Relaxed point defects in BiSb3Te6 (R3m)

Each is one defect in a periodic cell, named by the atoms that it adds and removes. Nearby atoms may have rearranged, and its site needn't be the most stable one. Unless it was free, the lattice is the bulk crystal's, which may come from another functional.

Te in place of one Sb atom (Bi16Sb47Te97, charge +1), relaxed in r2SCAN+rVV10:
160
Lattice="-17.2415 0 0 -8.6208 -14.9316 0 -8.6208 4.9772 20.7558" pbc="T T T"
Te -23.703 -13.688 1.738
Te -19.395 -13.693 1.735
Te -15.082 -13.692 1.735
Te -10.773 -13.689 1.738
Te -21.552 -9.957 1.737
Te -17.239 -9.957 1.739
Te -12.925 -9.956 1.734
Te -8.619 -9.956 1.737
Te -19.395 -6.222 1.737
Te -15.08 -6.222 1.736
Te -10.77 -6.223 1.735
Te -6.465 -6.223 1.736
Te -17.238 -2.491 1.738
Te -12.927 -2.493 1.737
Te -8.617 -2.494 1.734
Te -4.307 -2.49 1.737
Te -25.864 -12.44 4.723
Te -21.551 -12.437 4.726
Te -17.249 -12.443 4.724
Te -12.938 -12.438 4.723
Te -23.71 -8.704 4.727
Te -19.404 -8.708 4.726
Te -15.093 -8.709 4.721
Te -10.778 -8.705 4.724
Te -21.555 -4.974 4.723
Te -17.245 -4.978 4.724
Te -12.934 -4.976 4.723
Te -8.623 -4.975 4.72
Te -19.398 -1.24 4.721
Te -15.088 -1.242 4.722
Te -10.778 -1.243 4.725
Te -6.469 -1.242 4.722
Sb -23.711 -11.202 6.416
Sb -19.404 -11.2 6.423
Sb -15.083 -11.2 6.417
Sb -10.771 -11.202 6.414
Sb -21.542 -7.467 6.402
Sb -17.242 -7.456 6.421
Sb -12.943 -7.47 6.399
Sb -8.622 -7.468 6.406
Sb -19.392 -3.723 6.415
Sb -15.088 -3.724 6.416
Sb -10.783 -3.728 6.403
Sb -6.459 -3.727 6.404
Sb -17.239 0.002 6.412
Sb -12.939 0 6.416
Sb -8.621 0.011 6.401
Sb -4.302 0.002 6.413
Te -25.863 -9.957 8.382
Te -21.554 -9.953 8.385
Te -17.24 -9.954 8.381
Te -12.929 -9.954 8.384
Te -23.702 -6.22 8.398
Te -19.396 -6.219 8.386
Te -15.085 -6.22 8.385
Te -10.788 -6.227 8.396
Te -21.548 -2.486 8.382
Te -17.24 -2.487 8.383
Te -12.933 -2.487 8.382
Te -8.619 -2.487 8.396
Te -19.394 1.243 8.382
Te -15.087 1.243 8.383
Te -10.776 1.241 8.385
Te -6.464 1.243 8.384
Sb -21.551 -12.446 10.349
Sb -12.932 -12.447 10.349
Sb -23.693 -8.731 10.347
Sb -10.792 -8.735 10.344
Sb -17.242 -4.982 10.349
Te -8.619 -4.984 10.297
Sb -19.392 -1.245 10.345
Sb -15.089 -1.245 10.347
Sb -10.782 -1.227 10.346
Sb -6.455 -1.226 10.346
Sb -17.241 2.48 10.346
Sb -17.24 -12.438 10.352
Sb -19.39 -8.717 10.352
Sb -15.093 -8.717 10.354
Sb -21.528 -4.98 10.351
Sb -12.955 -4.984 10.352
Te -28.015 -11.206 12.047
Te -23.707 -11.202 12.048
Te -19.395 -11.202 12.044
Te -15.084 -11.201 12.045
Te -25.864 -7.457 12.041
Te -21.543 -7.472 12.042
Te -17.24 -7.468 12.045
Te -12.937 -7.473 12.043
Te -23.705 -3.736 12.046
Te -19.392 -3.732 12.049
Te -10.769 -3.742 12.042
Te -21.547 -0.002 12.047
Te -17.24 -0.002 12.046
Te -12.932 0 12.047
Te -8.619 0.006 12.04
Te -15.089 -3.733 12.05
Te -30.176 -9.952 14.996
Te -21.554 -9.952 14.997
Te -17.245 -9.953 14.995
Te -25.864 -9.931 14.984
Te -28.021 -6.222 15.002
Te -23.707 -6.22 15.002
Te -19.4 -6.221 14.995
Te -15.089 -6.221 14.996
Te -25.863 -2.485 15.001
Te -21.567 -2.495 14.984
Te -17.244 -2.488 14.992
Te -12.92 -2.494 14.986
Te -23.711 1.246 14.996
Te -19.401 1.246 14.992
Te -15.088 1.247 14.991
Te -10.777 1.246 14.996
Sb -28.017 -8.706 16.682
Sb -23.701 -8.705 16.682
Sb -19.392 -8.709 16.679
Sb -15.085 -8.709 16.678
Sb -25.858 -4.975 16.685
Sb -21.548 -4.978 16.682
Sb -17.239 -4.977 16.679
Sb -12.927 -4.978 16.681
Sb -23.706 -1.241 16.681
Sb -19.392 -1.242 16.674
Sb -15.084 -1.241 16.673
Sb -10.769 -1.241 16.681
Sb -21.551 2.491 16.679
Sb -17.239 2.492 16.672
Sb -12.926 2.491 16.679
Sb -8.617 2.491 16.679
Te -30.172 -7.467 18.645
Te -25.862 -7.467 18.648
Te -21.552 -7.466 18.645
Te -17.24 -7.467 18.644
Te -28.017 -3.735 18.648
Te -23.706 -3.734 18.648
Te -19.395 -3.732 18.642
Te -15.085 -3.731 18.642
Te -25.861 -0.002 18.646
Te -21.549 -0.002 18.642
Te -17.239 0.001 18.629
Te -12.93 -0.003 18.642
Te -23.706 3.731 18.644
Te -19.393 3.73 18.642
Te -15.087 3.731 18.642
Te -10.775 3.731 18.645
Bi -30.173 -9.96 20.722
Bi -25.86 -9.959 20.721
Bi -21.549 -9.959 20.722
Bi -17.24 -9.958 20.725
Bi -28.019 -6.226 20.722
Bi -23.704 -6.226 20.722
Bi -19.394 -6.226 20.722
Bi -15.087 -6.225 20.723
Bi -25.861 -2.49 20.723
Bi -21.549 -2.491 20.721
Bi -17.239 -2.494 20.724
Bi -12.93 -2.491 20.723
Bi -23.706 1.242 20.722
Bi -19.397 1.241 20.723
Bi -15.082 1.241 20.724
Bi -10.775 1.242 20.723

Sb in place of one Te atom (Bi16Sb49Te95, charge -1), relaxed in r2SCAN+rVV10:
160
Lattice="-17.2415 0 0 -8.6208 -14.9316 0 -8.6208 4.9772 20.7558" pbc="T T T"
Te -23.709 -13.695 1.722
Te -19.404 -13.699 1.727
Te -15.077 -13.695 1.73
Te -10.769 -13.692 1.72
Te -21.561 -9.963 1.729
Te -17.242 -9.958 1.729
Te -12.922 -9.959 1.731
Te -8.619 -9.965 1.721
Te -19.398 -6.215 1.73
Te -15.083 -6.216 1.731
Te -10.772 -6.223 1.734
Te -6.463 -6.223 1.735
Te -17.239 -2.489 1.721
Te -12.937 -2.488 1.72
Te -8.618 -2.491 1.735
Te -4.3 -2.484 1.718
Te -25.863 -12.441 4.728
Te -21.551 -12.44 4.725
Te -17.245 -12.441 4.719
Te -12.934 -12.44 4.723
Te -23.708 -8.707 4.724
Te -19.4 -8.709 4.72
Te -15.092 -8.71 4.718
Te -10.78 -8.707 4.724
Te -21.553 -4.975 4.725
Te -17.243 -4.977 4.724
Te -12.934 -4.978 4.724
Te -8.622 -4.975 4.726
Te -19.397 -1.243 4.729
Te -15.086 -1.243 4.728
Te -10.777 -1.242 4.724
Te -6.467 -1.241 4.725
Sb -23.705 -11.196 6.412
Sb -19.393 -11.195 6.41
Sb -15.091 -11.195 6.408
Sb -10.777 -11.196 6.412
Sb -21.549 -7.466 6.411
Sb -17.243 -7.469 6.409
Sb -12.937 -7.466 6.411
Sb -8.621 -7.465 6.413
Sb -19.395 -3.733 6.414
Sb -15.087 -3.733 6.413
Sb -10.777 -3.731 6.413
Sb -6.465 -3.731 6.414
Sb -17.241 0.001 6.419
Sb -12.929 0.003 6.413
Sb -8.621 0.006 6.412
Sb -4.311 0.004 6.413
Te -25.863 -9.954 8.383
Te -21.551 -9.954 8.385
Te -17.242 -9.954 8.386
Te -12.934 -9.954 8.385
Te -23.709 -6.222 8.382
Te -19.398 -6.222 8.385
Te -15.089 -6.223 8.385
Te -10.778 -6.223 8.381
Te -21.553 -2.488 8.383
Te -17.241 -2.488 8.381
Te -12.932 -2.489 8.383
Te -8.622 -2.488 8.382
Te -19.396 1.246 8.38
Te -15.085 1.246 8.382
Te -10.775 1.246 8.385
Te -6.467 1.246 8.385
Sb -25.864 -12.444 10.347
Sb -12.93 -12.446 10.35
Sb -23.711 -8.711 10.346
Sb -10.777 -8.711 10.346
Sb -21.555 -4.976 10.346
Sb -12.934 -4.977 10.346
Sb -8.624 -4.977 10.345
Sb -19.399 -1.245 10.348
Sb -15.089 -1.244 10.348
Sb -10.78 -1.245 10.346
Sb -6.468 -1.245 10.347
Sb -21.555 -12.444 10.35
Sb -17.243 -12.444 10.352
Sb -19.4 -8.71 10.352
Sb -15.086 -8.71 10.351
Sb -17.245 -4.976 10.35
Te -28.017 -11.201 12.039
Te -23.711 -11.2 12.039
Te -19.4 -11.199 12.049
Te -15.083 -11.201 12.048
Te -25.865 -7.465 12.038
Te -21.556 -7.465 12.039
Te -17.244 -7.462 12.048
Te -12.933 -7.465 12.04
Te -23.712 -3.733 12.039
Te -19.4 -3.731 12.039
Te -15.09 -3.73 12.039
Te -10.779 -3.733 12.039
Te -21.552 -0.002 12.039
Te -17.245 0 12.038
Te -12.936 -0.001 12.039
Te -8.624 0 12.04
Sb -17.235 -9.957 14.817
Te -30.168 -9.966 14.977
Te -25.859 -9.952 15.007
Te -21.549 -9.967 14.977
Te -28.017 -6.225 14.999
Te -23.704 -6.225 15.001
Te -19.386 -6.22 14.975
Te -15.092 -6.222 14.977
Te -25.861 -2.489 14.998
Te -21.554 -2.493 15.005
Te -17.241 -2.495 14.996
Te -12.928 -2.492 15.004
Te -23.694 1.247 14.972
Te -19.398 1.244 14.996
Te -15.083 1.244 14.997
Te -10.783 1.244 14.975
Sb -19.301 -8.764 16.539
Sb -15.165 -8.763 16.544
Sb -8.615 2.59 16.536
Sb -28.03 -8.707 16.687
Sb -23.682 -8.707 16.687
Sb -25.857 -4.977 16.685
Sb -21.54 -4.997 16.687
Sb -17.236 -4.989 16.683
Sb -12.934 -4.995 16.684
Sb -23.716 -1.228 16.686
Sb -19.393 -1.245 16.673
Sb -15.082 -1.245 16.674
Sb -10.759 -1.231 16.685
Sb -21.555 2.494 16.682
Sb -17.236 2.489 16.674
Sb -12.916 2.493 16.682
Te -25.859 -7.471 18.643
Te -17.243 -7.477 18.631
Te -28.018 -3.736 18.643
Te -23.703 -3.735 18.643
Te -19.393 -3.735 18.639
Te -15.085 -3.736 18.64
Te -21.548 -0.003 18.639
Te -17.24 -0.004 18.644
Te -12.931 -0.004 18.639
Te -23.712 3.729 18.627
Te -19.394 3.728 18.64
Te -15.085 3.728 18.64
Te -10.77 3.732 18.632
Te -30.157 -7.462 18.655
Te -21.565 -7.459 18.661
Te -25.861 -0.024 18.659
Bi -30.18 -9.953 20.693
Bi -17.239 -9.959 20.7
Bi -25.858 -9.949 20.736
Bi -21.541 -9.949 20.694
Bi -28.026 -6.232 20.705
Bi -23.695 -6.231 20.706
Bi -19.398 -6.235 20.696
Bi -15.084 -6.238 20.695
Bi -30.163 -2.498 20.737
Bi -25.862 -2.481 20.705
Bi -21.558 -2.496 20.737
Bi -17.238 -2.495 20.725
Bi -23.716 1.242 20.695
Bi -19.396 1.243 20.724
Bi -15.081 1.242 20.724
Bi -10.764 1.244 20.694
